Relaxed crystal structures

Al2O3 (Pbcn), relaxed in r2SCAN:
{"group": "Pbcn", "cell": {"a": 7.018, "b": 4.798, "c": 4.939}, "sites": [["Al", "8d", 0.1093, 0.7521, 0.031], ["O", "8d", 0.8459, 0.607, 0.1019], ["O", "4c", 0, 0.0499, 0.25]]}

Al2O3 (C2/m), relaxed in r2SCAN:
{"group": "C2/m", "cell": {"a": 10.574, "b": 2.857, "c": 6.07, "beta": 105.84}, "sites": [["Al", "4i", 0.6291, 0, 0.3212], ["Al", "4i", 0.85, 0, 0.1686], ["O", "4i", 0.0252, 0, 0.2864], ["O", "4i", 0.697, 0, 0.6364], ["O", "4i", 0.3409, 0, 0.9639]]}

Al2O3 (P-1), relaxed in r2SCAN:
{"group": "P-1", "cell": {"a": 5.419, "b": 2.863, "c": 6.078, "alpha": 90.36, "beta": 105.42, "gamma": 102.92}, "sites": [["Al", "2i", 0.2586, 0.5821, 0.3205], ["Al", "2i", 0.7, 0.8479, 0.1687], ["O", "2i", 0.051, -0.0014, 0.2867], ["O", "2i", 0.3934, 0.6717, 0.6364], ["O", "2i", 0.682, 0.3338, 0.9642]]}
